Relaxed structures from a DFT study of AlH2(iPr-amd) adsorbed on Al/Co-terminated CoAl(110)

They can include metastable forms and reference structures, such as a clean host or a free molecule. Learned potentials proposed many of the starting structures, and made any amorphous part.

A slab (Al57C8Co56H19N2), relaxed in rev-vdW-DF2 with the first 56 atoms held:
142
Lattice="13.9062 0 0 -4.6354 11.472 0 0 0 25" pbc="T T F"
Al 0 0 6
Al 6.953 0 6
Co 4.635 0.819 6
Co 11.589 0.819 6
Al 2.318 1.639 6
Al 9.271 1.639 6
Co 0 2.458 6
Co 6.953 2.458 6
Al 4.635 3.278 6
Al 11.589 3.278 6
Co 2.318 4.097 6
Co 9.271 4.097 6
Al 0 4.917 6
Al 6.953 4.917 6
Co -2.318 5.736 6
Co 4.635 5.736 6
Al 2.318 6.555 6
Al 9.271 6.555 6
Co 0 7.375 6
Co 6.953 7.375 6
Al -2.318 8.194 6
Al 4.635 8.194 6
Co 2.318 9.014 6
Co 9.271 9.014 6
Al 0 9.833 6
Al 6.953 9.833 6
Co -2.318 10.653 6
Co 4.635 10.653 6
Al 3.477 0 8.007
Al 10.43 0 8.007
Co 1.159 0.819 8.007
Co 8.112 0.819 8.007
Al 5.794 1.639 8.007
Al 12.747 1.639 8.007
Co 3.477 2.458 8.007
Co 10.43 2.458 8.007
Al 1.159 3.278 8.007
Al 8.112 3.278 8.007
Co -1.159 4.097 8.007
Co 5.794 4.097 8.007
Al 3.477 4.917 8.007
Al 10.43 4.917 8.007
Co 1.159 5.736 8.007
Co 8.112 5.736 8.007
Al -1.159 6.555 8.007
Al 5.794 6.555 8.007
Co 3.477 7.375 8.007
Co 10.43 7.375 8.007
Al 1.159 8.194 8.007
Al 8.112 8.194 8.007
Co -1.159 9.014 8.007
Co 5.794 9.014 8.007
Al -3.477 9.833 8.007
Al 3.477 9.833 8.007
Co 1.159 10.653 8.007
Co 8.112 10.653 8.007
Al 0.002 0.002 10.03
Al 6.948 0.001 10.01
Co 4.632 0.818 9.995
Co 11.605 0.806 10.001
Al 2.317 1.639 10.018
Al 9.266 1.645 10.008
Co 0.001 2.455 9.993
Co 6.947 2.459 9.992
Al 4.632 3.277 10.018
Al 11.59 3.282 10.009
Co 2.318 4.097 9.995
Co 9.271 4.097 9.99
Al 0.003 4.917 10.018
Al 6.952 4.912 10.01
Co -2.311 5.735 9.992
Co 4.634 5.739 9.993
Al 9.276 6.55 10.007
Al 2.319 6.556 10.018
Co 0.004 7.376 9.995
Co 6.936 7.389 10.001
Al -2.312 8.194 10.009
Al 4.633 8.193 10.03
Co 2.321 9.012 9.994
Co 9.264 9.034 10
Al 0 9.833 10.017
Al 6.953 9.833 10.037
Co 4.643 10.632 10.001
Co -2.321 10.654 9.993
Co 1.163 0.823 11.946
Co 8.093 0.823 11.928
Co 3.469 2.453 11.943
Co 10.433 2.476 11.929
Co -1.16 4.098 11.942
Co 5.795 4.097 11.942
Co 1.167 5.742 11.943
Co 8.109 5.719 11.929
Co 3.473 7.372 11.946
Co 10.449 7.372 11.928
Co -1.161 9.01 11.941
Co 1.161 10.656 11.942
Al 10.396 0.048 12.02
Al 8.146 8.148 12.019
Al 5.785 1.643 12.133
Al 12.738 1.658 12.104
Al 1.156 3.287 12.131
Al 8.111 3.273 12.126
Al 3.479 4.908 12.131
Al 10.431 4.922 12.126
Al 5.803 6.536 12.104
Al -1.149 6.552 12.133
Al 1.154 8.201 12.133
Co 5.79 9.01 12.094
Al -3.462 9.818 12.102
Al 3.463 9.848 12.104
Co 8.117 10.656 12.092
Al -1.153 11.466 12.133
H 5.424 8.742 13.565
H 8.491 10.922 13.562
Al 6.953 9.837 14.022
H 8.619 0.347 14.597
H 10.731 1.842 14.605
H 7.837 6.398 14.586
H 9.942 7.91 14.591
N 7.598 8.946 15.63
N 6.321 10.748 15.611
C 8.706 0.269 15.695
C 10.77 1.731 15.702
C 7.804 6.495 15.685
C 9.858 7.973 15.691
H 11.823 1.815 16.014
H 6.755 6.399 16.004
H 10.28 8.938 16.01
H 3.641 10.775 16.002
C 10.167 0.391 16.131
H 8.101 1.079 16.131
H 10.205 2.568 16.139
H 8.379 5.656 16.105
H 10.471 7.162 16.113
C 8.399 7.832 16.131
C 6.966 9.86 16.381
H 10.194 0.347 17.233
H 8.379 7.854 17.234
C 6.961 9.915 17.88
H 7.354 10.882 18.223
H 7.564 9.119 18.325
H 5.932 9.823 18.258

A slab (Al57C8Co56H19N2), relaxed in rev-vdW-DF2 with the first 56 atoms held:
142
Lattice="13.9062 0 0 -4.6354 11.472 0 0 0 25" pbc="T T F"
Al 0 0 6
Al 6.953 0 6
Co 4.635 0.819 6
Co 11.589 0.819 6
Al 2.318 1.639 6
Al 9.271 1.639 6
Co 0 2.458 6
Co 6.953 2.458 6
Al 4.635 3.278 6
Al 11.589 3.278 6
Co 2.318 4.097 6
Co 9.271 4.097 6
Al 0 4.917 6
Al 6.953 4.917 6
Co -2.318 5.736 6
Co 4.635 5.736 6
Al 2.318 6.555 6
Al 9.271 6.555 6
Co 0 7.375 6
Co 6.953 7.375 6
Al -2.318 8.194 6
Al 4.635 8.194 6
Co 2.318 9.014 6
Co 9.271 9.014 6
Al 0 9.833 6
Al 6.953 9.833 6
Co -2.318 10.653 6
Co 4.635 10.653 6
Al 3.477 0 8.007
Al 10.43 0 8.007
Co 1.159 0.819 8.007
Co 8.112 0.819 8.007
Al 5.794 1.639 8.007
Al 12.747 1.639 8.007
Co 3.477 2.458 8.007
Co 10.43 2.458 8.007
Al 1.159 3.278 8.007
Al 8.112 3.278 8.007
Co -1.159 4.097 8.007
Co 5.794 4.097 8.007
Al 3.477 4.917 8.007
Al 10.43 4.917 8.007
Co 1.159 5.736 8.007
Co 8.112 5.736 8.007
Al -1.159 6.555 8.007
Al 5.794 6.555 8.007
Co 3.477 7.375 8.007
Co 10.43 7.375 8.007
Al 1.159 8.194 8.007
Al 8.112 8.194 8.007
Co -1.159 9.014 8.007
Co 5.794 9.014 8.007
Al -3.477 9.833 8.007
Al 3.477 9.833 8.007
Co 1.159 10.653 8.007
Co 8.112 10.653 8.007
Al 0.004 0.003 10.025
Al 6.948 0.002 10.01
Co 4.632 0.818 9.996
Co 11.604 0.807 9.999
Al 2.317 1.638 10.018
Al 9.266 1.645 10.008
Co 0.001 2.455 9.994
Co 6.947 2.459 9.993
Al 4.633 3.277 10.02
Al 11.589 3.282 10.01
Co 2.318 4.097 9.995
Co 9.271 4.097 9.99
Al 0.004 4.917 10.019
Al 6.952 4.912 10.01
Co -2.311 5.734 9.993
Co 4.636 5.74 9.996
Al 9.277 6.548 10.006
Al 2.32 6.556 10.018
Co 0.004 7.376 9.996
Co 6.936 7.388 9.998
Al -2.312 8.192 10.01
Al 4.633 8.193 10.027
Co 2.321 9.013 9.995
Co 9.265 9.035 9.997
Al 0 9.833 10.019
Al 6.952 9.834 10.032
Co 4.642 10.634 10
Co -2.321 10.652 9.996
Co 1.161 0.819 11.944
Co 8.094 0.826 11.928
Co 3.469 2.451 11.944
Co 10.431 2.476 11.929
Co -1.16 4.095 11.943
Co 5.799 4.098 11.944
Co 1.168 5.741 11.944
Co 8.112 5.714 11.926
Co 3.476 7.373 11.945
Co 10.451 7.365 11.927
Co -1.162 9.007 11.944
Co 1.163 10.658 11.943
Al 10.394 0.051 12.029
Al 8.151 8.14 12.01
Al 5.787 1.644 12.135
Al 12.732 1.658 12.106
Al 1.156 3.284 12.13
Al 8.113 3.272 12.136
Al 3.482 4.909 12.13
Al 10.431 4.92 12.133
Al -1.15 6.549 12.137
Al 5.813 6.538 12.115
Al 1.155 8.201 12.132
Co 5.789 9.01 12.078
Al -3.465 9.809 12.112
Al 3.466 9.854 12.107
Co 8.123 10.66 12.071
Al -1.155 11.463 12.132
H 5.398 8.773 13.546
H 8.472 10.989 13.53
Al 6.993 9.799 13.984
H 8.938 7.326 14.621
H 8.72 0.148 14.869
H 10.799 1.67 14.852
N 7.761 8.78 15.423
C 8.663 7.651 15.644
H 7.072 6.174 15.725
N 6.473 10.545 15.68
H -3.469 8.898 15.797
C 10.901 1.503 15.938
C 8.859 0.012 15.955
H 11.967 1.586 16.198
H 3.822 10.497 16.23
C 10.34 0.131 16.325
H 8.653 5.581 16.285
C 7.974 6.448 16.292
H 10.685 7.206 16.285
C 9.977 8.048 16.323
C 7.183 9.595 16.315
H 8.267 0.787 16.465
H 10.349 2.306 16.45
H 7.681 6.639 17.336
H 10.434 0.017 17.419
H 9.844 8.327 17.379
C 7.282 9.5 17.808
H 7.862 8.629 18.118
H 6.277 9.43 18.248
H 7.759 10.404 18.216

A slab (Al57C8Co56H19N2), relaxed in rev-vdW-DF2 with the first 56 atoms held:
142
Lattice="13.9062 0 0 -4.6354 11.472 0 0 0 25" pbc="T T F"
Al 0 0 6
Al 6.953 0 6
Co 4.635 0.819 6
Co 11.589 0.819 6
Al 2.318 1.639 6
Al 9.271 1.639 6
Co 0 2.458 6
Co 6.953 2.458 6
Al 4.635 3.278 6
Al 11.589 3.278 6
Co 2.318 4.097 6
Co 9.271 4.097 6
Al 0 4.917 6
Al 6.953 4.917 6
Co -2.318 5.736 6
Co 4.635 5.736 6
Al 2.318 6.555 6
Al 9.271 6.555 6
Co 0 7.375 6
Co 6.953 7.375 6
Al -2.318 8.194 6
Al 4.635 8.194 6
Co 2.318 9.014 6
Co 9.271 9.014 6
Al 0 9.833 6
Al 6.953 9.833 6
Co -2.318 10.653 6
Co 4.635 10.653 6
Al 3.477 0 8.007
Al 10.43 0 8.007
Co 1.159 0.819 8.007
Co 8.112 0.819 8.007
Al 5.794 1.639 8.007
Al 12.747 1.639 8.007
Co 3.477 2.458 8.007
Co 10.43 2.458 8.007
Al 1.159 3.278 8.007
Al 8.112 3.278 8.007
Co -1.159 4.097 8.007
Co 5.794 4.097 8.007
Al 3.477 4.917 8.007
Al 10.43 4.917 8.007
Co 1.159 5.736 8.007
Co 8.112 5.736 8.007
Al -1.159 6.555 8.007
Al 5.794 6.555 8.007
Co 3.477 7.375 8.007
Co 10.43 7.375 8.007
Al 1.159 8.194 8.007
Al 8.112 8.194 8.007
Co -1.159 9.014 8.007
Co 5.794 9.014 8.007
Al -3.477 9.833 8.007
Al 3.477 9.833 8.007
Co 1.159 10.653 8.007
Co 8.112 10.653 8.007
Al 6.952 0 10.018
Al 13.901 0.007 10.007
Co 4.637 0.817 9.993
Co 11.582 0.821 9.992
Al 2.319 1.644 10.009
Al 9.267 1.639 10.018
Co 0 2.459 9.99
Co 6.953 2.458 9.995
Al 4.639 3.279 10.018
Al 11.587 3.274 10.01
Co 2.324 4.097 9.992
Co 9.27 4.101 9.994
Al 0.005 4.912 10.008
Al 6.954 4.917 10.018
Co 4.639 5.738 9.995
Co 11.572 5.751 10.002
Al 2.323 6.555 10.009
Al 9.269 6.554 10.031
Co -0.008 7.396 10.001
Co 6.956 7.374 9.994
Al -2.318 8.194 10.037
Al 4.635 8.195 10.017
Co 2.314 9.016 9.993
Co 9.277 8.993 10
Al 0.002 9.835 10.03
Al 6.947 9.834 10.009
Co -2.301 10.64 10
Co 4.631 10.651 9.995
Co 1.162 0.839 11.929
Co 8.103 0.814 11.944
Co 3.475 2.46 11.942
Co 10.431 2.459 11.943
Co -1.162 4.082 11.93
Co 5.802 4.104 11.943
Co 1.177 5.734 11.928
Co 8.108 5.733 11.946
Co 3.474 7.372 11.941
Co 5.796 9.018 11.941
Co 1.162 10.656 11.946
Co 8.092 10.657 11.928
Al -1.125 6.511 12.024
Al -3.511 9.883 12.016
Al 3.467 0.021 12.104
Al 10.419 0.005 12.133
Al 5.791 1.648 12.131
Al 12.745 1.635 12.125
Al 1.161 3.285 12.126
Al 8.114 3.27 12.131
Al 3.485 4.914 12.133
Al 10.44 4.898 12.107
Al 5.788 6.562 12.133
Co 10.425 7.373 12.095
Al 1.172 8.18 12.102
Al 8.097 8.21 12.103
Co -1.155 9.019 12.093
Al 3.481 9.827 12.133
H 10.061 7.103 13.567
H -0.782 9.286 13.561
Al -2.331 8.214 14.024
H 1.443 0.237 14.579
H -1.351 4.816 14.611
H 0.708 6.391 14.637
H 8.602 10.209 14.562
N -1.683 7.353 15.645
N -2.973 9.146 15.599
C 1.473 0.13 15.678
C -1.394 4.912 15.709
C 0.608 6.459 15.734
C 8.681 10.138 15.661
H 2.523 0.218 15.998
H 11.466 4.777 16.023
H 8.25 9.174 15.97
H 0.902 0.969 16.106
H -0.79 4.095 16.134
H 0.992 7.441 16.052
C -3.767 10.264 16.108
H 8.073 10.95 16.088
H 1.245 5.675 16.17
C -0.85 6.269 16.159
C -2.313 8.279 16.382
H -3.751 10.224 17.21
H -0.885 6.292 17.261
C -2.3 8.369 17.88
H -1.92 9.351 18.195
H -1.675 7.595 18.334
H -3.321 8.267 18.275

A slab (Al57C8Co56H19N2), relaxed in rev-vdW-DF2 with the first 56 atoms held:
142
Lattice="13.9062 0 0 -4.6354 11.472 0 0 0 25" pbc="T T F"
Al 0 0 6
Al 6.953 0 6
Co 4.635 0.819 6
Co 11.589 0.819 6
Al 2.318 1.639 6
Al 9.271 1.639 6
Co 0 2.458 6
Co 6.953 2.458 6
Al 4.635 3.278 6
Al 11.589 3.278 6
Co 2.318 4.097 6
Co 9.271 4.097 6
Al 0 4.917 6
Al 6.953 4.917 6
Co -2.318 5.736 6
Co 4.635 5.736 6
Al 2.318 6.555 6
Al 9.271 6.555 6
Co 0 7.375 6
Co 6.953 7.375 6
Al -2.318 8.194 6
Al 4.635 8.194 6
Co 2.318 9.014 6
Co 9.271 9.014 6
Al 0 9.833 6
Al 6.953 9.833 6
Co -2.318 10.653 6
Co 4.635 10.653 6
Al 3.477 0 8.007
Al 10.43 0 8.007
Co 1.159 0.819 8.007
Co 8.112 0.819 8.007
Al 5.794 1.639 8.007
Al 12.747 1.639 8.007
Co 3.477 2.458 8.007
Co 10.43 2.458 8.007
Al 1.159 3.278 8.007
Al 8.112 3.278 8.007
Co -1.159 4.097 8.007
Co 5.794 4.097 8.007
Al 3.477 4.917 8.007
Al 10.43 4.917 8.007
Co 1.159 5.736 8.007
Co 8.112 5.736 8.007
Al -1.159 6.555 8.007
Al 5.794 6.555 8.007
Co 3.477 7.375 8.007
Co 10.43 7.375 8.007
Al 1.159 8.194 8.007
Al 8.112 8.194 8.007
Co -1.159 9.014 8.007
Co 5.794 9.014 8.007
Al -3.477 9.833 8.007
Al 3.477 9.833 8.007
Co 1.159 10.653 8.007
Co 8.112 10.653 8.007
Al 0.002 0.002 10.03
Al 6.948 0.001 10.009
Co 4.632 0.818 9.995
Co 11.605 0.806 10.001
Al 2.317 1.638 10.018
Al 9.266 1.645 10.008
Co 0.001 2.455 9.994
Co 6.947 2.459 9.992
Al 4.632 3.277 10.018
Al 11.59 3.282 10.01
Co 2.318 4.097 9.995
Co 9.271 4.097 9.99
Al 0.003 4.917 10.018
Al 6.952 4.912 10.009
Co -2.312 5.735 9.992
Co 4.634 5.739 9.993
Al 9.276 6.549 10.007
Al 2.319 6.556 10.018
Co 0.004 7.376 9.995
Co 6.936 7.388 10
Al -2.312 8.193 10.01
Al 4.633 8.192 10.03
Co 2.321 9.012 9.994
Co 9.264 9.034 10.001
Al 0 9.833 10.017
Al 6.953 9.833 10.037
Co 4.643 10.632 10
Co -2.321 10.654 9.993
Co 1.163 0.823 11.946
Co 8.093 0.823 11.928
Co 3.468 2.452 11.943
Co 10.433 2.476 11.929
Co -1.16 4.098 11.942
Co 5.795 4.097 11.942
Co 1.167 5.742 11.943
Co 8.108 5.718 11.928
Co 3.473 7.372 11.946
Co 10.448 7.372 11.928
Co -1.161 9.01 11.941
Co 1.161 10.656 11.941
Al 10.395 0.047 12.02
Al 8.145 8.147 12.019
Al 5.785 1.643 12.133
Al 12.738 1.658 12.105
Al 1.156 3.287 12.131
Al 8.11 3.272 12.126
Al 3.479 4.908 12.131
Al 10.431 4.922 12.126
Al 5.803 6.536 12.104
Al -1.149 6.551 12.133
Al 1.153 8.201 12.133
Co 5.789 9.01 12.092
Al -3.462 9.818 12.102
Al 3.462 9.848 12.103
Co 8.117 10.655 12.094
Al -1.154 11.466 12.133
H 5.42 8.74 13.562
H 8.488 10.918 13.565
Al 6.951 9.835 14.022
H 8.573 0.293 14.607
H 10.664 1.816 14.595
H 7.78 6.37 14.604
H 9.898 7.865 14.574
N 7.575 8.929 15.63
N 6.299 10.732 15.611
C 8.667 0.218 15.705
C 10.71 1.709 15.693
C 7.76 6.475 15.702
C 9.825 7.937 15.673
H 11.762 1.811 16
H 6.714 6.39 16.033
H 10.259 8.901 15.98
H 3.618 10.719 16.016
C 10.129 0.363 16.132
H 8.052 1.019 16.143
H 10.133 2.54 16.128
H 8.333 5.635 16.123
H 10.436 7.125 16.096
C 8.371 7.811 16.131
C 6.919 9.825 16.381
H 10.165 0.325 17.234
H 8.367 7.844 17.233
C 6.859 9.84 17.88
H 5.813 9.798 18.215
H 7.397 8.999 18.324
H 7.293 10.774 18.266
